Relaxed surfaces of Ni2NbAl (Fm-3m)

Miller indices refer to the conventional cell with roughly a = 5.9 Å. A slab's termination, or an adsorbate's site, needn't be the most stable one. Unless it was free, the lattice is the bulk crystal's, which may come from another functional.

A (110) slab (7 Al, 7 Nb and 14 Ni atoms), relaxed in r2SCAN:
28
Lattice="4.2059 0 0 0 5.9481 0 0 0 27.3978" pbc="T T F"
Nb 0 0 7.333
Al 0 2.974 7.402
Ni 2.103 1.468 7.566
Ni 2.103 4.48 7.566
Ni 0 1.395 9.372
Ni 0 4.553 9.372
Al 2.103 0 9.522
Nb 2.103 2.974 9.509
Nb 0 0 11.589
Ni 2.103 1.48 11.636
Al 0 2.974 11.562
Ni 2.103 4.469 11.636
Al 2.103 0 13.699
Ni 0 1.505 13.699
Nb 2.103 2.974 13.699
Ni 0 4.443 13.699
Nb 0 0 15.809
Ni 2.103 1.48 15.762
Al 0 2.974 15.836
Ni 2.103 4.469 15.762
Al 2.103 0 17.875
Nb 2.103 2.974 17.888
Ni 0 1.395 18.026
Ni 0 4.553 18.026
Ni 2.103 1.468 19.831
Ni 2.103 4.48 19.831
Al 0 2.974 19.996
Nb 0 0 20.065

A (111) slab (10 Al, 10 Nb and 20 Ni atoms), relaxed in r2SCAN:
40
Lattice="4.2059 0 0 0 7.2849 0 0 0 31.9507" pbc="T T F"
Al 0 2.469 7.632
Ni 2.103 1.33 8.473
Ni 0 4.825 8.496
Nb 0 0.003 9.039
Nb 2.103 3.687 9.064
Ni 2.103 6.133 9.766
Ni 0 2.338 10.144
Al 2.103 1.19 10.864
Al 0 4.853 10.851
Ni 0 0.02 11.634
Ni 2.103 3.608 11.644
Nb 2.103 6.056 12.49
Nb 0 2.436 12.602
Ni 2.103 1.177 13.391
Ni 0 4.903 13.406
Al 0 0.002 14.232
Al 2.103 3.647 14.272
Ni 2.103 6.082 15.058
Ni 0 2.425 15.179
Nb 2.103 1.214 15.975
Nb 0 4.857 15.975
Ni 0 0.003 16.772
Ni 2.103 3.631 16.893
Al 0 2.427 17.719
Al 2.103 6.066 17.679
Ni 0 4.81 18.544
Ni 2.103 1.251 18.559
Nb 0 7.278 19.349
Nb 2.103 3.657 19.46
Ni 0 2.409 20.317
Ni 2.103 6.105 20.307
Al 2.103 1.238 21.087
Al 0 4.86 21.1
Ni 0 0.091 21.807
Ni 2.103 3.58 22.185
Nb 0 2.425 22.912
Nb 2.103 6.026 22.886
Ni 2.103 1.098 23.477
Ni 0 4.888 23.454
Al 0 7.244 24.319

A (331) slab (16 Al, 16 Nb and 32 Ni atoms), relaxed in r2SCAN:
64
Lattice="8.4119 0 0 2.103 9.1666 0 0 0 25.6967" pbc="T T F"
Al 4.196 2.756 7.596
Ni 2.163 1.314 8.014
Ni 6.247 1.34 8.001
Nb 8.408 0.012 8.082
Nb 6.315 9.146 8.083
Ni 8.434 7.736 8.607
Ni 4.186 7.781 8.586
Al 2.099 6.292 8.711
Al 6.311 6.286 8.794
Ni 4.19 4.902 9.091
Ni 8.408 4.864 9.259
Nb 2.117 3.382 9.37
Nb 6.279 3.405 9.372
Ni 8.399 2.036 9.46
Ni 4.2 1.768 9.95
Al 2.074 0.48 10.197
Al 6.339 0.491 10.179
Ni 2.097 8.171 10.392
Ni 6.324 8.266 10.42
Nb 4.223 6.756 10.792
Nb 8.401 6.75 10.833
Ni 2.127 5.32 11.029
Ni 6.298 5.235 11.229
Al 4.202 3.856 11.449
Al 8.408 3.819 11.459
Ni 2.166 2.429 11.8
Ni 6.236 2.449 11.775
Nb 8.415 1.013 12.109
Nb 4.206 0.924 12.251
Ni 4.137 8.669 12.536
Ni 8.486 8.734 12.517
Al 2.101 7.229 12.833
Al 6.311 7.244 12.864
Ni 8.338 5.74 13.18
Ni 4.275 5.805 13.161
Nb 2.103 4.383 13.446
Nb 6.306 4.294 13.588
Ni 4.143 2.878 13.897
Ni 8.485 2.858 13.921
Al 2.107 1.451 14.248
Al 6.313 1.488 14.238
Ni 8.423 0.072 14.467
Ni 6.285 9.153 14.668
Nb 4.189 7.718 14.904
Nb 8.423 7.723 14.864
Ni 2.088 6.208 15.277
Ni 6.315 6.302 15.304
Al 4.235 4.827 15.5
Al 8.381 4.816 15.518
Ni 2.109 3.539 15.747
Ni 6.322 3.271 16.236
Nb 4.192 1.925 16.327
Nb 8.442 1.902 16.325
Ni 6.313 0.443 16.438
Ni 2.119 0.405 16.606
Al 2.101 8.188 16.902
Al 6.313 8.182 16.986
Ni 4.226 6.693 17.111
Ni 8.389 6.737 17.089
Nb 2.097 5.328 17.613
Nb 6.313 5.295 17.615
Ni 4.146 3.993 17.683
Ni 8.474 3.967 17.695
Al 2.113 2.551 18.1

A (211) slab (9 Al, 9 Nb and 18 Ni atoms), relaxed in r2SCAN:
36
Lattice="4.2059 0 0 0 10.3024 0 0 0 24.4932" pbc="T T F"
Al 2.103 5.148 7.512
Ni 2.103 2.583 7.64
Nb 2.103 10.24 7.56
Ni 2.103 7.706 7.684
Ni 0 9.261 8.389
Al 0 1.655 8.534
Ni 0 4.184 8.512
Nb 0 6.746 8.549
Nb 2.103 3.425 9.812
Ni 2.103 0.864 9.859
Al 2.103 8.561 9.867
Ni 2.103 6.007 9.973
Al 0 5.107 11.039
Ni 0 7.654 10.975
Nb 0 10.261 10.965
Ni 0 2.549 11.053
Al 2.103 1.717 12.247
Ni 2.103 4.271 12.243
Nb 2.103 6.868 12.247
Ni 2.103 9.466 12.25
Ni 0 0.885 13.441
Nb 0 3.476 13.528
Ni 0 6.083 13.518
Al 0 8.629 13.455
Ni 2.103 7.73 14.52
Ni 2.103 2.57 14.635
Al 2.103 5.176 14.627
Nb 2.103 0.009 14.681
Nb 0 6.99 15.944
Al 0 1.779 15.959
Ni 0 9.553 15.981
Ni 0 4.475 16.105
Ni 2.103 6.03 16.809
Ni 2.103 0.852 16.853
Nb 2.103 3.496 16.933
Al 2.103 8.588 16.981
